Relaxed surfaces of Ca2Pd3Au4 (Fmmm)

Miller indices refer to the conventional cell with roughly a = 5.4 Å, b = 9.4 Å, c = 13.8 Å. A slab's termination, or an adsorbate's site, needn't be the most stable one. Unless it was free, the lattice is the bulk crystal's, which may come from another functional.

A (001) slab (8 Au, 4 Ca and 6 Pd atoms), relaxed in RPBE with the first 6 atoms held:
18
Lattice="5.4708 0 0 2.737 4.7369 0 0 0 26.7811" pbc="T T F"
Ca 4.104 2.368 11.714
Au 1.328 0.766 12.268
Au 6.88 3.971 12.268
Au 2.776 1.602 14.513
Au 5.432 3.135 14.513
Ca 0 0 15.067
Au 1.319 0.761 7.519
Au 6.889 3.976 7.519
Ca 4.104 2.368 8.009
Pd 0 0 9.921
Pd 2.735 0 9.866
Pd 1.368 2.368 9.866
Pd 2.735 0 16.915
Pd 1.368 2.368 16.915
Pd 4.104 2.368 16.86
Ca 0 0 18.772
Au 2.785 1.607 19.263
Au 5.423 3.13 19.263

A (001) slab with CO added as an adsorbate (8 Au, 1 C, 4 Ca, 1 O and 6 Pd atoms), relaxed in RPBE with the first 12 atoms held:
20
Lattice="-2.7338 4.7369 0 -5.4708 0 0 0 0 26.7811" pbc="T T F"
Au -4.152 0.761 6.269
Au -4.053 3.976 6.269
Ca -1.367 2.368 6.759
Pd -2.735 0 8.616
Pd -4.102 2.368 8.616
Pd 0 0 8.671
Ca -1.367 2.368 10.464
Au -4.143 0.766 11.018
Au -4.062 3.971 11.018
Au -2.695 1.602 13.263
Au -5.51 3.135 13.263
Ca 0 0 13.817
Pd -6.789 2.403 15.639
Pd -2.681 0.029 15.677
Pd -4.055 2.395 15.675
Ca -5.41 0.036 17.393
Au -2.607 1.655 18.01
Au -5.426 3.185 18
C -5.277 3.271 19.985
O -5.312 3.246 21.139

A (001) slab with CO added as an adsorbate (8 Au, 1 C, 4 Ca, 1 O and 6 Pd atoms), relaxed in RPBE with the first 12 atoms held:
20
Lattice="-2.7338 4.7369 0 -5.4708 0 0 0 0 26.7811" pbc="T T F"
Au -4.152 0.761 6.269
Au -4.053 3.976 6.269
Ca -1.367 2.368 6.759
Pd -2.735 0 8.616
Pd -4.102 2.368 8.616
Pd 0 0 8.671
Ca -1.367 2.368 10.464
Au -4.143 0.766 11.018
Au -4.062 3.971 11.018
Au -2.695 1.602 13.263
Au -5.51 3.135 13.263
Ca 0 0 13.817
Pd -6.838 2.373 15.607
Pd -2.736 0.005 15.654
Pd -4.103 2.374 15.654
Ca -5.471 0.01 17.557
Au -2.695 1.613 17.999
Au -5.511 3.146 17.999
C -5.482 0.158 20.235
O -5.489 0.245 21.374

A (001) slab with CO added as an adsorbate (8 Au, 1 C, 4 Ca, 1 O and 6 Pd atoms), relaxed in RPBE with the first 12 atoms held:
20
Lattice="-2.7338 4.7369 0 -5.4708 0 0 0 0 26.7811" pbc="T T F"
Au -4.152 0.761 6.269
Au -4.053 3.976 6.269
Ca -1.367 2.368 6.759
Pd -2.735 0 8.616
Pd -4.102 2.368 8.616
Pd 0 0 8.671
Ca -1.367 2.368 10.464
Au -4.143 0.766 11.018
Au -4.062 3.971 11.018
Au -2.695 1.602 13.263
Au -5.51 3.135 13.263
Ca 0 0 13.817
Pd -1.367 2.369 15.574
Pd -2.736 0 15.704
Pd -4.102 2.369 15.703
Ca -0.002 0.002 17.446
Au -2.725 1.587 18.046
Au -5.48 3.152 18.046
C -1.367 2.368 19.552
O -1.367 2.368 20.728

A (001) slab (8 Au, 4 Ca and 6 Pd atoms), relaxed in RPBE with the first 12 atoms held:
18
Lattice="-2.7338 4.7369 0 -5.4708 0 0 0 0 26.7811" pbc="T T F"
Au -4.152 0.761 6.269
Au -4.053 3.976 6.269
Ca -1.367 2.368 6.759
Pd -2.735 0 8.616
Pd -4.102 2.368 8.616
Pd 0 0 8.671
Ca -1.367 2.368 10.464
Au -4.143 0.766 11.018
Au -4.062 3.971 11.018
Au -2.695 1.602 13.263
Au -5.51 3.135 13.263
Ca 0 0 13.817
Pd -6.835 2.37 15.61
Pd -2.733 0.002 15.663
Pd -4.099 2.37 15.663
Ca -5.469 0.001 17.503
Au -2.68 1.611 18.013
Au -5.517 3.131 18.012

A (001) slab (8 Au, 4 Ca and 6 Pd atoms), relaxed in r2SCAN with the first 6 atoms held:
18
Lattice="5.3444 0 0 2.6722 4.6372 0 0 0 26.5763" pbc="T T F"
Ca 2.672 0 11.64
Au 5.344 1.489 12.199
Au 2.672 3.149 12.199
Au 2.672 1.489 14.377
Au 5.344 3.149 14.377
Ca 0 0 14.937
Au 5.344 1.499 7.539
Au 2.672 3.138 7.539
Ca 2.672 0 7.967
Pd 1.336 2.319 9.845
Pd 4.008 2.319 9.845
Pd 0 0 9.884
Pd 2.672 0 16.692
Pd 1.336 2.319 16.731
Pd 4.008 2.319 16.731
Ca 0 0 18.609
Au 2.672 1.499 19.037
Au 5.344 3.138 19.037

A (100) slab (16 Au, 8 Ca and 12 Pd atoms), relaxed in r2SCAN:
36
Lattice="8.286 0 0 3.0958 7.686 0 0 0 25.7088" pbc="T T F"
Pd 4.286 5.924 7.672
Au 2.929 3.764 8.846
Pd 5.693 3.841 8.849
Au 6.796 6.375 8.846
Ca 1.554 0.981 8.907
Au 4.577 1.316 8.921
Au 8.451 3.932 8.921
Ca 9.891 6.611 8.907
Pd 7.034 1.854 10.017
Pd 4.414 5.735 10.27
Au 1.109 2.53 11.493
Ca 4.211 2.869 11.507
Ca 7.147 4.851 11.507
Au 8.62 7.603 11.493
Pd 3.1 7.68 11.499
Au 2.782 0.074 11.609
Au 10.274 5.134 11.609
Pd 6.972 1.946 12.757
Pd 4.377 5.789 12.951
Au 4.583 1.291 14.1
Au 8.473 3.917 14.1
Ca 1.456 1.008 14.202
Au 2.93 3.76 14.215
Pd 5.695 3.837 14.21
Au 6.8 6.373 14.215
Ca 9.902 6.712 14.202
Pd 7.009 1.892 15.438
Pd 4.439 5.697 15.691
Au 2.76 0.089 16.788
Ca 4.2 2.768 16.802
Ca 7.245 4.824 16.802
Au 10.268 5.159 16.788
Au 1.105 2.532 16.863
Au 8.62 7.607 16.863
Pd 3.097 7.684 16.86
Pd 6.881 2.081 18.037

A (101) slab (40 Au, 20 Ca and 30 Pd atoms), relaxed in r2SCAN with the first 32 atoms held:
90
Lattice="9.2743 0 0 0 14.7371 0 0 0 27.4714" pbc="T T F"
Au 1.489 4.123 11.64
Au 7.786 4.123 11.64
Au 1.489 11.492 11.64
Au 7.786 11.492 11.64
Ca 4.637 3.602 11.843
Ca 4.637 10.97 11.843
Pd 0 1.938 12.491
Pd 0 9.307 12.491
Ca 4.637 0.275 13.138
Ca 4.637 7.643 13.138
Au 1.489 7.122 13.341
Au 7.786 7.122 13.341
Au 1.489 14.49 13.341
Au 7.786 14.49 13.341
Pd 2.319 2.423 13.736
Pd 6.956 2.423 13.736
Pd 2.319 9.791 13.736
Pd 6.956 9.791 13.736
Au 3.149 5.092 14.131
Au 6.126 5.092 14.131
Au 3.149 12.461 14.131
Au 6.126 12.461 14.131
Ca 0 4.571 14.334
Ca 0 11.939 14.334
Pd 4.637 2.907 14.981
Pd 4.637 10.276 14.981
Ca 0 1.244 15.628
Ca 0 8.612 15.628
Au 3.149 0.722 15.831
Au 6.126 0.722 15.831
Au 3.149 8.091 15.831
Au 6.126 8.091 15.831
Pd 0 14.438 7.677
Ca 4.637 5.718 8.337
Ca 4.637 13.09 8.337
Au 1.422 5.146 8.629
Au 7.853 5.146 8.629
Au 1.613 12.503 8.577
Au 7.661 12.503 8.577
Pd 2.251 0.451 8.779
Pd 7.024 0.451 8.779
Pd 2.12 7.767 8.788
Pd 7.154 7.767 8.788
Au 3.183 3.095 9.098
Au 6.091 3.095 9.098
Au 3.187 10.379 9.06
Au 6.087 10.379 9.06
Ca 0 2.523 9.238
Ca 0 9.993 9.307
Pd 4.637 0.939 9.941
Pd 4.637 8.243 9.881
Ca 0 6.738 10.739
Ca 0 14.074 10.679
Au 3.15 6.171 10.923
Au 6.124 6.171 10.923
Au 3.159 13.557 10.95
Au 6.116 13.557 10.95
Pd 2.32 1.48 11.23
Pd 6.955 1.48 11.23
Pd 2.345 8.838 11.227
Pd 6.929 8.838 11.227
Pd 2.292 3.376 16.244
Pd 6.982 3.376 16.244
Pd 2.317 10.733 16.241
Pd 6.957 10.733 16.241
Au 1.487 6.043 16.548
Au 7.787 6.043 16.548
Au 1.479 13.394 16.522
Au 7.796 13.394 16.522
Ca 4.637 5.476 16.732
Ca 4.637 12.877 16.793
Pd 0 11.275 17.53
Pd 0 3.97 17.59
Ca 4.637 2.221 18.165
Ca 4.637 9.69 18.233
Au 1.45 1.835 18.411
Au 7.824 1.835 18.411
Au 1.454 9.119 18.374
Au 7.82 9.119 18.374
Pd 2.517 4.447 18.683
Pd 6.757 4.447 18.683
Pd 2.386 11.763 18.692
Pd 6.888 11.763 18.692
Au 3.215 7.068 18.842
Au 6.059 7.068 18.842
Au 3.024 14.448 18.894
Au 6.251 14.448 18.894
Ca 0 6.496 19.134
Ca 0 13.861 19.135
Pd 4.637 12.513 19.795

A (111) slab (12 Au, 6 Ca and 9 Pd atoms), relaxed in r2SCAN with the first 9 atoms held:
27
Lattice="5.352 0 0 1.3342 7.2468 0 0 0 27.6133" pbc="T T F"
Pd 2.676 6.507 11.898
Ca 4.018 0.952 12.468
Au 2.728 3.783 12.638
Au 5.308 3.308 14.047
Au 1.394 0.98 14.137
Pd 1.342 5.767 14.092
Pd 4.018 5.767 14.092
Au 3.973 0.505 15.545
Ca 2.684 3.336 15.715
Pd 4.035 0.589 7.509
Ca 1.435 2.264 8.173
Au 5.337 5.137 8.529
Au 4.145 2.56 9.496
Au 2.653 4.88 9.557
Pd 0.014 0.059 9.718
Pd 2.711 0.091 9.751
Au 1.279 1.977 11.238
Ca 5.367 4.815 11.391
Pd 5.342 5.067 16.35
Ca 2.646 6.715 16.741
Au 5.446 2.334 16.888
Au 2.604 1.689 18.545
Pd 3.971 4.11 18.493
Pd 1.349 4.152 18.534
Au 5.348 6.527 18.812
Au 2.673 6.381 19.543
Ca 5.295 1.849 19.808
